Relaxed point defects in N5Ti4In2 (R-3m)

Each is one defect in a periodic cell, named by the atoms that it adds and removes. Nearby atoms may have rearranged, and its site needn't be the most stable one. Unless it was free, the lattice is the bulk crystal's, which may come from another functional.

One In vacancy (In17N45Ti36), relaxed in r2SCAN:
98
Lattice="-3.0336 3.5029 16.8823 -7.5839 -4.3786 16.8823 -1.5168 -0.8757 33.7646" pbc="T T T"
N -1.522 -0.879 4.66
In -1.529 -0.883 6.889
In -1.516 -0.875 9.983
N -1.511 -0.872 12.222
Ti -3.025 -1.747 13.161
Ti -1.51 0.879 13.162
N -4.547 -2.625 14.478
N -3.031 0 14.475
Ti -6.069 -3.504 15.706
Ti -4.551 -0.875 15.705
Ti -1.517 -0.876 15.707
Ti -3.035 1.751 15.707
N -7.583 -4.378 16.887
N -6.068 -1.751 16.887
N -3.032 -1.75 16.886
N -4.55 0.875 16.886
N -1.517 0.876 16.887
Ti -4.549 -2.627 18.063
Ti -3.033 0.005 18.066
N -6.07 -3.505 19.291
N -4.552 -0.875 19.291
N -1.521 -0.878 19.289
N -3.037 1.752 19.288
Ti -7.588 -4.381 20.617
Ti -6.072 -1.756 20.609
Ti -3.041 -1.756 20.61
Ti -4.557 0.868 20.616
N -7.582 -2.63 21.534
N -4.555 -2.63 21.541
N -6.069 -0.008 21.535
N -3.042 -0.008 21.536
In -7.621 -2.568 23.765
In -4.545 -2.624 23.762
In -6.166 -0.008 23.762
In -2.947 0 23.765
In -7.591 -2.614 26.883
In -4.545 -2.624 26.869
In -6.073 0.006 26.883
In -3.027 -0.003 26.882
N -7.578 -2.625 29.114
N -4.545 -2.624 29.105
N -6.061 0.004 29.115
N -3.029 0.003 29.115
Ti -6.059 -3.498 30.043
Ti -7.579 -0.87 30.045
Ti -4.542 -0.871 30.044
Ti -1.505 -0.869 30.045
Ti -3.027 1.756 30.045
N -7.582 -4.377 31.359
N -9.098 -1.75 31.359
N -6.065 -1.75 31.358
N -3.033 -1.751 31.357
N -4.549 0.878 31.357
Ti -7.585 -2.627 32.59
Ti -4.552 -2.628 32.589
Ti -6.067 -0.001 32.587
Ti -3.035 -0.001 32.589
N -6.067 -3.503 33.769
N -7.584 -0.877 33.769
N -4.55 -0.875 33.769
N -3.033 1.751 33.769
Ti -7.582 -4.378 34.945
Ti -9.103 -1.753 34.948
Ti -6.061 -1.752 34.947
Ti -3.032 -1.751 34.94
Ti -4.546 0.873 34.948
N -7.586 -2.625 36.172
N -4.549 -2.626 36.17
N -6.067 -0.002 36.173
N -3.035 -0.003 36.17
Ti -9.081 -3.521 37.529
Ti -6.101 -3.522 37.525
Ti -7.59 -0.878 37.491
Ti -4.56 -0.878 37.498
N -7.588 -4.381 38.381
N -9.102 -1.749 38.417
N -6.075 -1.749 38.417
N -4.562 0.873 38.419
In -9.068 -1.813 40.648
In -6.124 -1.833 40.644
In -4.508 0.951 40.647
In -7.583 -4.378 43.736
In -9.092 -1.764 43.765
In -6.065 -1.759 43.765
In -4.549 0.883 43.765
N -7.579 -4.376 46.004
N -9.096 -1.748 45.996
N -6.061 -1.748 45.997
N -4.545 0.878 45.997
Ti -7.576 -2.626 46.928
Ti -6.059 0.005 46.926
N -9.099 -3.501 48.241
N -7.582 -0.874 48.24
Ti -9.101 -1.752 49.472
Ti -9.103 -3.505 51.831
Ti -7.582 -0.87 51.83
N -9.1 -1.754 53.054
Ti -10.623 -2.601 54.411
